Relaxed surfaces of Al23B50 (P-1)

Miller indices refer to the conventional cell with roughly a = 6.1 Å, b = 10.2 Å, c = 10.2 Å, alpha = 95.8°, beta = 96.8°, gamma = 95.7°. A slab's termination, or an adsorbate's site, needn't be the most stable one. Unless it was free, the lattice is the bulk crystal's, which may come from another functional.

A (12-2) slab with Al22B50 beyond the crystal's formula (Al91B200), relaxed in r2SCAN:
291
Lattice="13.6963 0 0 4.8941 14.1169 0 0 0 26.8279" pbc="T T F"
Al 8.736 1.664 7.013
Al 11.702 2.29 6.987
Al 0.977 2.769 7.049
Al 6.909 3.892 7.041
Al 12.737 5.019 7.014
Al 13.742 8.04 7.035
Al 13.716 0.087 7.117
Al 14.6 10.703 7.093
Al 12.762 13.009 7.061
Al 9.789 4.458 7.171
Al 15.59 5.633 7.21
B 5.538 2.813 8.549
B 5.213 4.501 8.496
B 3.588 5.082 8.492
B 6.512 5.646 8.53
B 11.101 5.638 8.537
B 9.46 6.215 8.501
B 3.27 6.778 8.52
B 12.394 6.778 8.505
B 4.562 0.002 8.6
B 9.142 0 8.645
B 12.06 0.576 8.595
B 10.433 1.128 8.581
B 4.236 1.683 8.582
B 7.182 2.247 8.613
B 2.609 2.255 8.572
B 13.035 3.378 8.619
B 2.272 3.943 8.579
B 8.148 5.075 8.56
B 6.194 7.327 8.61
B 15.312 7.351 8.567
B 4.567 7.91 8.586
B 9.131 7.902 8.558
B 7.501 8.451 8.625
B 12.069 8.469 8.564
B 10.438 9.027 8.598
B 15.005 9.035 8.644
B 4.239 9.588 8.607
B 7.177 10.15 8.627
B 16.302 10.165 8.585
B 5.542 10.714 8.602
B 10.11 10.714 8.604
B 8.482 11.284 8.606
B 11.415 11.854 8.593
B 15.977 11.855 8.572
B 5.218 12.413 8.581
B 14.355 12.43 8.647
B 8.163 12.983 8.604
B 17.282 12.992 8.564
B 6.53 13.549 8.606
B 11.096 13.549 8.6
B 7.504 0.56 8.666
B 1.302 1.131 8.676
B 13.367 1.7 8.748
B 10.108 2.83 8.694
B 8.49 3.385 8.717
B 11.411 3.946 8.705
B 14.332 4.522 8.696
B 14.014 6.201 8.685
B 13.363 9.606 8.689
B 13.042 11.29 8.673
Al 3.884 3.453 10.03
Al 4.822 6.19 10.015
Al 7.874 6.736 10.047
Al 10.726 7.276 10.039
Al 2.969 0.561 10.084
Al 5.837 1.14 10.078
Al 6.889 3.992 10.147
Al 2.939 8.402 10.092
Al 5.871 9.017 10.06
Al 8.814 9.58 10.097
Al 11.707 10.14 10.114
Al 3.91 11.275 10.062
Al 6.862 11.83 10.067
Al 9.775 12.404 10.059
Al 15.672 13.543 10.128
Al 8.822 1.754 10.23
Al 11.695 2.314 10.237
Al 1.029 2.895 10.227
Al 12.708 5.097 10.216
Al 13.747 7.862 10.199
Al 12.719 12.982 10.205
Al 4.905 14.093 10.197
Al 14.688 10.72 10.269
B 3.601 5.083 11.738
B 9.467 6.216 11.73
B 4.573 0.006 11.802
B 9.142 0.006 11.83
B 7.513 0.566 11.83
B 12.073 0.567 11.839
B 4.242 1.695 11.779
B 2.617 2.254 11.83
B 7.182 2.254 11.836
B 5.555 2.822 11.769
B 10.116 2.824 11.838
B 8.483 3.39 11.805
B 2.299 3.959 11.794
B 11.426 3.959 11.827
B 5.234 4.519 11.765
B 14.356 4.52 11.837
B 8.16 5.092 11.776
B 6.529 5.656 11.782
B 11.096 5.656 11.784
B 14.033 6.219 11.82
B 3.275 6.783 11.758
B 12.403 6.789 11.829
B 6.203 7.348 11.774
B 15.341 7.344 11.785
B 4.579 7.919 11.812
B 9.137 7.919 11.77
B 7.509 8.482 11.791
B 12.077 8.475 11.76
B 10.446 9.044 11.758
B 15.011 9.045 11.832
B 4.256 9.607 11.776
B 13.382 9.605 11.826
B 7.182 10.174 11.795
B 16.321 10.17 11.795
B 5.551 10.737 11.785
B 10.114 10.737 11.781
B 8.485 11.297 11.791
B 13.054 11.299 11.826
B 11.42 11.864 11.77
B 15.993 11.865 11.797
B 5.228 12.427 11.791
B 14.361 12.425 11.826
B 8.161 12.999 11.78
B 17.297 12.998 11.784
B 6.532 13.56 11.827
B 11.099 13.556 11.805
B 1.307 1.131 11.853
B 10.444 1.127 11.852
B 13.375 1.699 11.871
B 13.053 3.389 11.889
Al 9.785 4.542 13.319
Al 1.977 5.677 13.334
Al 5.88 1.105 13.404
Al 3.913 3.395 13.361
Al 6.882 3.968 13.371
Al 12.73 5.119 13.424
Al 4.894 6.244 13.352
Al 7.876 6.884 13.367
Al 10.708 7.438 13.361
Al 13.742 8.015 13.435
Al 16.59 8.547 13.412
Al 5.961 9.07 13.406
Al 11.752 10.17 13.414
Al 17.543 11.27 13.422
Al 6.914 11.794 13.416
Al 9.762 12.325 13.393
Al 2.936 0.546 13.494
Al 8.825 1.681 13.509
Al 11.728 2.255 13.457
Al 1.001 2.828 13.467
Al 12.796 12.903 13.467
Al 15.628 13.457 13.461
Al 4.914 14.097 13.475
B 5.557 2.834 14.939
B 4.577 0.004 15.008
B 7.514 0.567 15.044
B 12.081 0.567 15.046
B 4.253 1.703 14.991
B 2.615 2.264 15.034
B 7.184 2.265 15.001
B 10.127 2.834 15.023
B 8.494 3.4 14.989
B 2.297 3.969 14.998
B 11.428 3.97 14.991
B 5.235 4.524 14.957
B 14.368 4.529 15.049
B 3.606 5.092 14.974
B 8.166 5.097 14.976
B 6.537 5.657 14.989
B 11.097 5.658 14.998
B 9.468 6.218 14.998
B 14.037 6.217 15.025
B 3.276 6.78 15.001
B 12.405 6.784 15.022
B 6.207 7.343 15.044
B 15.343 7.341 15.048
B 4.58 7.913 15.037
B 9.143 7.916 15.002
B 7.511 8.476 15.031
B 10.45 9.041 15.002
B 15.019 9.043 15.037
B 4.257 9.603 15.042
B 13.39 9.603 15.047
B 7.183 10.171 15.033
B 16.322 10.167 15.033
B 10.122 10.736 15.002
B 8.493 11.295 14.996
B 15.995 11.859 15.037
B 5.229 12.421 15.016
B 8.163 12.997 15.042
B 11.101 13.552 14.998
B 9.142 0.007 15.097
B 1.312 1.14 15.09
B 10.45 1.132 15.052
B 13.376 1.704 15.062
B 13.055 3.401 15.059
B 12.084 8.476 15.058
B 5.552 10.733 15.052
B 13.058 11.296 15.07
B 11.427 11.865 15.067
B 14.367 12.421 15.057
B 17.301 12.993 15.054
B 6.532 13.557 15.07
Al 5.902 1.127 16.612
Al 3.885 3.328 16.601
Al 6.915 3.909 16.59
Al 9.788 4.47 16.598
Al 4.902 6.248 16.631
Al 10.785 7.359 16.623
Al 8.816 9.621 16.559
Al 9.757 12.478 16.628
Al 11.721 2.232 16.681
Al 12.773 5.083 16.75
Al 15.641 5.662 16.744
Al 7.832 6.798 16.7
Al 11.797 10.201 16.714
Al 14.69 10.76 16.731
Al 6.869 11.939 16.736
Al 0.092 0.033 16.813
Al 1.03 2.77 16.798
Al 13.729 7.937 16.769
Al 16.642 8.51 16.761
Al 5.897 9.066 16.766
Al 3.936 11.324 16.768
Al 12.778 13.064 16.789
Al 15.63 13.604 16.781
B 4.596 0.022 18.143
B 4.278 1.701 18.131
B 7.199 2.277 18.123
B 10.12 2.839 18.111
B 8.502 3.394 18.134
B 5.243 4.523 18.08
B 10.141 10.734 18.139
B 2.641 2.281 18.249
B 5.575 2.846 18.209
B 11.428 3.977 18.215
B 14.373 4.541 18.246
B 3.612 5.093 18.152
B 8.177 5.095 18.247
B 6.55 5.648 18.233
B 11.106 5.664 18.161
B 9.468 6.224 18.183
B 14.048 6.221 18.227
B 3.278 6.791 18.222
B 12.408 6.791 18.228
B 15.341 7.358 18.224
B 4.59 7.927 18.247
B 9.149 7.91 18.181
B 12.089 8.487 18.235
B 10.462 9.05 18.155
B 15.022 9.056 18.221
B 4.266 9.626 18.226
B 13.394 9.626 18.224
B 7.202 10.175 18.243
B 16.327 10.191 18.201
B 5.569 10.752 18.221
B 8.499 11.305 18.184
B 13.066 11.313 18.23
B 16.003 11.889 18.203
B 5.241 12.43 18.242
B 17.31 13.013 18.218
B 9.15 0.008 18.327
B 7.509 0.585 18.291
B 12.098 0.578 18.298
B 1.326 1.142 18.336
B 10.462 1.148 18.268
B 13.397 1.723 18.332
B 13.072 3.411 18.279
B 2.305 3.969 18.256
B 6.222 7.348 18.263
B 7.527 8.486 18.256
B 11.435 11.872 18.264
B 14.373 12.439 18.27
B 8.192 12.989 18.261
B 6.537 13.562 18.308
B 11.11 13.563 18.323
Al 3.02 0.59 19.618
Al 8.821 1.766 19.657
Al 4.894 6.137 19.711
Al 8.904 9.638 19.735
Al 5.873 1.204 19.814
Al 11.701 2.332 19.787
Al 3.936 3.455 19.778
Al 6.908 3.933 19.841
Al 9.874 4.559 19.814
Al 10.742 7.331 19.767
Al 9.762 12.3 19.793

A (12-2) slab with Al29 beyond the crystal's formula (Al98B150), relaxed in r2SCAN:
248
Lattice="13.6963 0 0 4.8941 14.1169 0 0 0 30.0728" pbc="T T F"
Al 11.576 4.084 8.206
Al 14.221 4.546 8.23
Al 12.464 6.658 8.256
Al 9.601 4.478 10.044
Al 2.226 5.706 10.012
Al 5.003 6.195 10.035
Al 5.877 1.098 10.125
Al 11.703 2.057 10.059
Al 1.113 2.64 10.081
Al 3.989 3.319 10.088
Al 6.821 3.884 10.074
Al 7.821 6.789 10.099
Al 10.632 7.424 10.101
Al 13.82 8.05 10.116
Al 3.008 8.508 10.088
Al 5.902 9.046 10.1
Al 11.758 10.256 10.13
Al 3.934 11.319 10.138
Al 15.642 13.498 10.149
Al 4.936 14.073 10.118
Al 2.994 0.532 10.247
Al 8.772 1.645 10.24
Al 6.9 11.884 10.164
Al 9.798 12.449 10.159
Al 12.753 13.013 10.156
Al 12.76 5.066 10.385
B 7.516 8.469 11.734
B 10.462 9.039 11.738
B 13.395 9.604 11.748
B 7.199 10.171 11.74
B 10.139 10.74 11.748
B 12.092 0.555 11.825
B 1.33 1.123 11.845
B 10.448 1.126 11.829
B 4.267 1.691 11.848
B 13.39 1.693 11.78
B 2.64 2.251 11.828
B 7.184 2.257 11.831
B 5.562 2.825 11.802
B 10.125 2.822 11.773
B 8.491 3.378 11.812
B 13.072 3.371 11.818
B 11.432 3.944 11.764
B 2.319 3.954 11.755
B 5.245 4.515 11.81
B 14.39 4.505 11.791
B 3.624 5.079 11.792
B 8.167 5.083 11.79
B 6.544 5.644 11.8
B 11.099 5.644 11.796
B 9.477 6.198 11.803
B 14.06 6.21 11.811
B 3.292 6.772 11.809
B 12.415 6.787 11.78
B 6.216 7.331 11.836
B 15.358 7.325 11.792
B 4.596 7.905 11.792
B 9.143 7.907 11.75
B 12.093 8.467 11.818
B 15.04 9.04 11.759
B 4.28 9.602 11.845
B 16.341 10.168 11.761
B 8.505 11.298 11.756
B 13.067 11.304 11.769
B 16.013 11.864 11.785
B 5.244 12.422 11.841
B 14.374 12.428 11.779
B 11.114 13.549 11.813
B 4.588 0.006 11.865
B 9.144 0.01 11.877
B 7.517 0.57 11.865
B 5.563 10.736 11.85
B 11.438 11.871 11.89
B 8.182 13.001 11.885
B 17.318 12.999 11.882
B 6.557 13.553 11.858
Al 8.822 9.606 13.286
Al 14.699 10.747 13.317
Al 0.102 0.028 13.438
Al 5.883 1.138 13.436
Al 11.674 2.24 13.404
Al 1.062 2.756 13.417
Al 3.907 3.308 13.417
Al 6.916 3.886 13.417
Al 9.757 4.439 13.401
Al 12.753 5.065 13.441
Al 4.92 6.193 13.404
Al 10.754 7.347 13.378
Al 13.734 7.92 13.384
Al 2.943 8.477 13.383
Al 5.921 9.046 13.387
Al 11.762 10.182 13.364
Al 3.929 11.314 13.423
Al 6.913 11.943 13.441
Al 9.754 12.488 13.431
Al 12.767 13.076 13.43
Al 15.619 13.612 13.425
Al 1.989 5.637 13.461
Al 7.849 6.776 13.45
B 2.626 2.259 15.032
B 10.126 2.834 15.039
B 8.497 3.394 15.027
B 13.062 3.391 15.029
B 2.303 3.968 15.046
B 11.434 3.97 15.044
B 5.24 4.522 14.996
B 14.37 4.528 15.034
B 3.608 5.094 15.013
B 8.174 5.102 15.041
B 6.541 5.663 15.015
B 11.109 5.66 15.001
B 9.477 6.221 15.011
B 14.042 6.226 15.02
B 3.284 6.79 15.013
B 12.408 6.793 14.991
B 6.216 7.355 15.007
B 15.349 7.353 15.007
B 4.584 7.926 14.973
B 9.157 7.921 14.989
B 7.525 8.483 14.991
B 12.09 8.483 14.995
B 10.463 9.052 14.972
B 15.022 9.055 15.002
B 4.259 9.612 15.023
B 13.396 9.611 15.01
B 7.193 10.181 15.006
B 16.326 10.178 15.033
B 10.128 10.739 15.011
B 13.063 11.3 15.04
B 4.583 0.007 15.066
B 9.147 0.008 15.066
B 7.515 0.572 15.059
B 12.088 0.569 15.082
B 1.322 1.14 15.062
B 10.454 1.136 15.053
B 4.258 1.699 15.058
B 13.386 1.702 15.072
B 7.191 2.267 15.06
B 5.559 2.84 15.077
B 5.565 10.74 15.061
B 8.5 11.297 15.067
B 11.434 11.867 15.05
B 15.994 11.868 15.063
B 5.23 12.427 15.101
B 14.368 12.424 15.071
B 8.168 12.995 15.082
B 17.3 12.995 15.078
B 6.537 13.558 15.084
B 11.109 13.553 15.1
Al 2.95 0.586 16.623
Al 8.811 1.725 16.611
Al 11.742 2.297 16.632
Al 4.916 6.224 16.637
Al 10.698 7.333 16.635
Al 13.771 7.866 16.648
Al 2.927 8.403 16.643
Al 5.939 8.991 16.642
Al 8.781 9.535 16.632
Al 11.764 10.165 16.65
Al 0.045 0.015 16.694
Al 5.879 1.169 16.669
Al 1.042 2.923 16.672
Al 3.883 3.476 16.656
Al 6.892 4.054 16.656
Al 9.737 4.606 16.656
Al 12.822 5.122 16.669
Al 3.931 11.297 16.708
Al 9.773 12.432 16.686
Al 12.751 13.002 16.69
Al 15.656 13.558 16.689
Al 14.691 10.732 16.756
Al 6.871 11.872 16.787
B 4.584 0.03 18.237
B 3.615 5.105 18.241
B 8.16 5.11 18.245
B 6.533 5.671 18.225
B 9.469 6.239 18.228
B 14.047 6.236 18.244
B 3.283 6.791 18.207
B 12.404 6.807 18.248
B 6.211 7.356 18.208
B 15.352 7.351 18.196
B 9.137 7.925 18.214
B 7.512 8.477 18.188
B 12.071 8.479 18.191
B 10.45 9.057 18.232
B 4.256 9.608 18.183
B 10.13 10.743 18.222
B 11.413 11.876 18.228
B 9.137 0.037 18.281
B 7.508 0.59 18.264
B 12.08 0.575 18.293
B 1.322 1.164 18.27
B 10.436 1.151 18.262
B 4.255 1.718 18.273
B 13.396 1.717 18.276
B 2.632 2.278 18.283
B 7.175 2.282 18.281
B 5.555 2.847 18.263
B 10.106 2.857 18.282
B 8.481 3.408 18.318
B 13.064 3.418 18.309
B 2.308 3.983 18.261
B 11.424 3.99 18.255
B 5.238 4.536 18.271
B 14.371 4.54 18.3
B 11.106 5.668 18.293
B 4.579 7.93 18.259
B 15.016 9.051 18.294
B 13.377 9.615 18.288
B 7.189 10.181 18.317
B 16.323 10.175 18.304
B 5.554 10.739 18.325
B 8.495 11.308 18.333
B 13.049 11.311 18.312
B 15.994 11.875 18.325
B 5.231 12.44 18.335
B 14.35 12.439 18.314
B 8.178 13.01 18.338
B 17.297 13.012 18.255
B 6.551 13.572 18.323
B 11.098 13.574 18.281
Al 11.736 2.295 19.688
Al 2.027 5.716 19.833
Al 7.805 6.83 19.826
Al 4.922 6.263 19.948
Al 13.747 7.981 19.924
Al 2.94 8.466 19.917
Al 5.895 9.029 19.914
Al 8.793 9.594 19.909
Al 11.76 10.16 19.935
Al 3.935 11.222 19.942
Al 2.978 0.573 19.974
Al 5.796 1.167 20.038
Al 1.199 2.884 20.029
Al 3.978 3.478 19.999
Al 6.811 4.042 19.985
Al 9.687 4.722 19.992
Al 12.793 5.305 20.014
Al 10.757 7.405 19.955
Al 9.791 12.433 19.972
Al 12.685 12.97 19.985
Al 15.57 13.429 19.957
Al 5.062 14.055 19.972
Al 8.573 1.656 20.061
Al 12.032 0.703 21.817
Al 10.275 2.816 21.843
Al 12.92 3.278 21.867

A (12-2) slab with Al18B50 beyond the crystal's formula (Al87B200), relaxed in r2SCAN:
287
Lattice="13.6963 0 0 4.8941 14.1169 0 0 0 26.8292" pbc="T T F"
Al 11.742 2.239 6.999
Al 1.006 2.808 7.01
Al 3.962 3.406 7.016
Al 6.811 3.899 7.006
Al 12.709 5.011 7.027
Al 13.695 0.084 7.105
Al 8.833 1.72 7.088
Al 9.82 4.465 7.2
Al 1.961 5.582 7.228
B 8.145 5.073 8.531
B 6.514 5.634 8.545
B 9.462 6.209 8.512
B 3.284 6.779 8.521
B 12.396 6.767 8.513
B 15.337 7.341 8.51
B 7.516 0.546 8.583
B 12.079 0.575 8.628
B 1.315 1.136 8.629
B 10.455 1.123 8.615
B 4.255 1.685 8.563
B 2.624 2.256 8.58
B 7.183 2.25 8.59
B 5.557 2.805 8.614
B 13.047 3.371 8.64
B 5.22 4.51 8.6
B 3.6 5.062 8.582
B 11.1 5.638 8.57
B 14.021 6.199 8.553
B 6.202 7.322 8.611
B 4.587 7.896 8.594
B 9.136 7.899 8.577
B 7.511 8.443 8.639
B 12.077 8.455 8.611
B 15.007 9.039 8.579
B 4.248 9.589 8.626
B 13.383 9.574 8.642
B 7.19 10.149 8.634
B 16.315 10.151 8.627
B 5.556 10.71 8.616
B 10.118 10.711 8.641
B 8.491 11.275 8.631
B 13.059 11.282 8.639
B 11.429 11.843 8.622
B 15.979 11.849 8.614
B 5.23 12.416 8.58
B 14.364 12.403 8.613
B 8.172 12.982 8.615
B 17.29 12.983 8.582
B 6.543 13.546 8.587
B 11.1 13.539 8.612
B 9.474 14.102 8.6
B 14.042 14.11 8.586
B 10.12 2.826 8.719
B 8.495 3.38 8.698
B 2.277 3.945 8.718
B 11.424 3.94 8.711
B 14.355 4.499 8.69
B 10.448 9.007 8.65
B 13.384 1.698 8.755
Al 2.915 8.402 10.049
Al 2.969 0.549 10.087
Al 5.878 1.106 10.079
Al 4.842 6.216 10.076
Al 7.883 6.723 10.056
Al 10.74 7.276 10.067
Al 13.754 7.858 10.061
Al 5.881 9.012 10.072
Al 8.817 9.578 10.137
Al 11.753 10.139 10.088
Al 14.687 10.716 10.129
Al 3.913 11.269 10.072
Al 6.872 11.834 10.081
Al 9.794 12.412 10.075
Al 12.733 12.968 10.08
Al 15.652 13.514 10.102
Al 8.825 1.735 10.217
Al 3.894 3.439 10.177
Al 6.907 3.986 10.168
Al 12.721 5.122 10.2
Al 4.915 14.095 10.193
Al 11.706 2.302 10.256
Al 1.011 2.891 10.25
B 4.579 0.008 11.817
B 9.143 0.004 11.798
B 7.509 0.568 11.813
B 12.077 0.566 11.841
B 1.313 1.129 11.838
B 4.248 1.697 11.792
B 2.618 2.255 11.832
B 7.181 2.256 11.828
B 5.554 2.827 11.79
B 10.115 2.824 11.842
B 8.485 3.391 11.802
B 2.297 3.961 11.819
B 11.428 3.959 11.827
B 5.234 4.523 11.806
B 14.355 4.524 11.829
B 3.601 5.091 11.781
B 8.162 5.094 11.774
B 6.527 5.658 11.793
B 11.1 5.659 11.796
B 9.467 6.221 11.752
B 14.03 6.222 11.79
B 3.276 6.787 11.77
B 12.402 6.792 11.823
B 6.204 7.348 11.785
B 15.336 7.351 11.752
B 4.581 7.922 11.817
B 9.141 7.922 11.799
B 7.513 8.481 11.796
B 12.079 8.479 11.756
B 10.45 9.048 11.789
B 15.011 9.051 11.793
B 4.256 9.611 11.784
B 13.384 9.61 11.789
B 7.186 10.177 11.805
B 16.321 10.172 11.786
B 5.556 10.738 11.786
B 10.12 10.74 11.807
B 8.492 11.299 11.809
B 13.055 11.303 11.799
B 11.427 11.867 11.776
B 15.991 11.865 11.793
B 5.231 12.428 11.794
B 14.362 12.422 11.8
B 8.167 12.998 11.802
B 17.299 12.998 11.786
B 6.538 13.559 11.818
B 11.103 13.556 11.807
B 10.445 1.129 11.856
B 13.379 1.696 11.864
B 13.055 3.387 11.891
Al 9.785 4.54 13.329
Al 15.666 5.686 13.332
Al 5.885 1.098 13.41
Al 0.999 2.827 13.442
Al 3.914 3.396 13.387
Al 6.884 3.969 13.376
Al 12.725 5.125 13.419
Al 4.894 6.249 13.375
Al 7.881 6.89 13.389
Al 10.714 7.445 13.399
Al 13.733 8.024 13.396
Al 16.581 8.556 13.392
Al 5.963 9.073 13.414
Al 11.752 10.17 13.415
Al 17.541 11.267 13.415
Al 6.923 11.785 13.438
Al 9.771 12.317 13.433
Al 12.79 12.895 13.431
Al 15.623 13.45 13.44
Al 2.944 0.537 13.497
Al 8.825 1.683 13.501
Al 11.726 2.254 13.453
Al 4.914 14.091 13.454
B 5.555 2.836 14.938
B 4.58 0.001 15.039
B 7.51 0.565 15.033
B 12.083 0.566 15.036
B 1.313 1.132 15.048
B 4.255 1.699 15
B 13.375 1.7 15.023
B 2.616 2.262 15.01
B 7.182 2.264 15.003
B 10.125 2.832 15.027
B 8.495 3.399 14.987
B 13.056 3.397 15.039
B 2.295 3.968 14.997
B 11.429 3.967 15.001
B 5.231 4.527 14.965
B 14.362 4.527 15.037
B 3.6 5.094 14.991
B 8.165 5.095 14.973
B 6.533 5.657 14.988
B 11.101 5.656 15.017
B 9.467 6.219 15.031
B 14.031 6.216 15.012
B 3.269 6.781 15.011
B 12.401 6.784 15.022
B 6.205 7.342 15.044
B 15.337 7.343 15.027
B 4.576 7.912 15.035
B 9.142 7.918 15.029
B 7.513 8.476 15.036
B 10.449 9.038 15.03
B 15.012 9.041 15.021
B 4.251 9.602 15.043
B 13.384 9.6 15.022
B 7.183 10.168 15.043
B 16.318 10.163 15.024
B 5.552 10.729 15.045
B 10.12 10.73 15.04
B 8.493 11.289 15.036
B 13.054 11.292 15.041
B 15.991 11.86 15.033
B 5.227 12.419 15.012
B 14.363 12.419 15.031
B 17.3 12.992 15.044
B 11.102 13.548 15.006
B 9.143 0.002 15.077
B 10.448 1.13 15.056
B 12.077 8.473 15.053
B 11.425 11.862 15.073
B 8.168 12.99 15.078
B 6.532 13.553 15.059
Al 5.889 1.101 16.629
Al 3.903 3.333 16.579
Al 6.904 3.922 16.573
Al 9.785 4.488 16.612
Al 4.893 6.246 16.637
Al 11.702 2.238 16.661
Al 1.019 2.785 16.653
Al 15.641 5.674 16.743
Al 7.852 6.827 16.727
Al 10.771 7.372 16.75
Al 16.632 8.507 16.748
Al 8.817 9.625 16.7
Al 11.751 10.201 16.741
Al 14.687 10.762 16.692
Al 0.072 0.008 16.753
Al 12.732 5.118 16.751
Al 13.71 7.928 16.755
Al 5.895 9.071 16.758
Al 3.926 11.328 16.758
Al 6.892 11.939 16.78
Al 9.75 12.482 16.768
Al 12.764 13.064 16.762
Al 15.621 13.617 16.773
B 4.255 1.725 18.139
B 2.637 2.279 18.111
B 7.186 2.283 18.118
B 10.115 2.843 18.131
B 8.49 3.397 18.111
B 5.226 4.526 18.074
B 1.313 1.162 18.247
B 13.39 1.714 18.229
B 5.562 2.852 18.189
B 13.052 3.419 18.215
B 2.29 3.968 18.249
B 11.427 3.973 18.239
B 3.598 5.087 18.2
B 8.155 5.1 18.215
B 6.531 5.648 18.201
B 11.094 5.677 18.247
B 9.462 6.23 18.244
B 14.03 6.238 18.229
B 3.265 6.794 18.242
B 12.404 6.802 18.217
B 6.214 7.357 18.247
B 15.332 7.359 18.215
B 4.578 7.924 18.249
B 9.14 7.938 18.216
B 7.525 8.491 18.215
B 12.075 8.497 18.207
B 10.445 9.058 18.19
B 15.013 9.065 18.198
B 4.252 9.63 18.213
B 13.386 9.63 18.188
B 7.189 10.189 18.202
B 16.314 10.191 18.195
B 5.56 10.751 18.203
B 10.121 10.767 18.187
B 8.497 11.302 18.25
B 13.056 11.333 18.179
B 11.427 11.886 18.219
B 15.993 11.898 18.19
B 5.221 12.444 18.235
B 17.302 13.019 18.218
B 4.589 0.024 18.276
B 9.148 0.014 18.317
B 7.51 0.585 18.259
B 12.096 0.59 18.284
B 10.465 1.151 18.298
B 14.355 4.539 18.267
B 14.368 12.441 18.252
B 8.167 12.999 18.319
B 6.524 13.561 18.308
B 11.108 13.573 18.316
Al 2.952 0.642 19.601
Al 8.79 1.759 19.63
Al 9.777 4.503 19.742
Al 4.915 6.14 19.724
Al 5.901 1.212 19.802
Al 11.799 2.325 19.823
Al 14.648 2.817 19.813
Al 3.908 3.415 19.82
Al 6.868 3.984 19.83
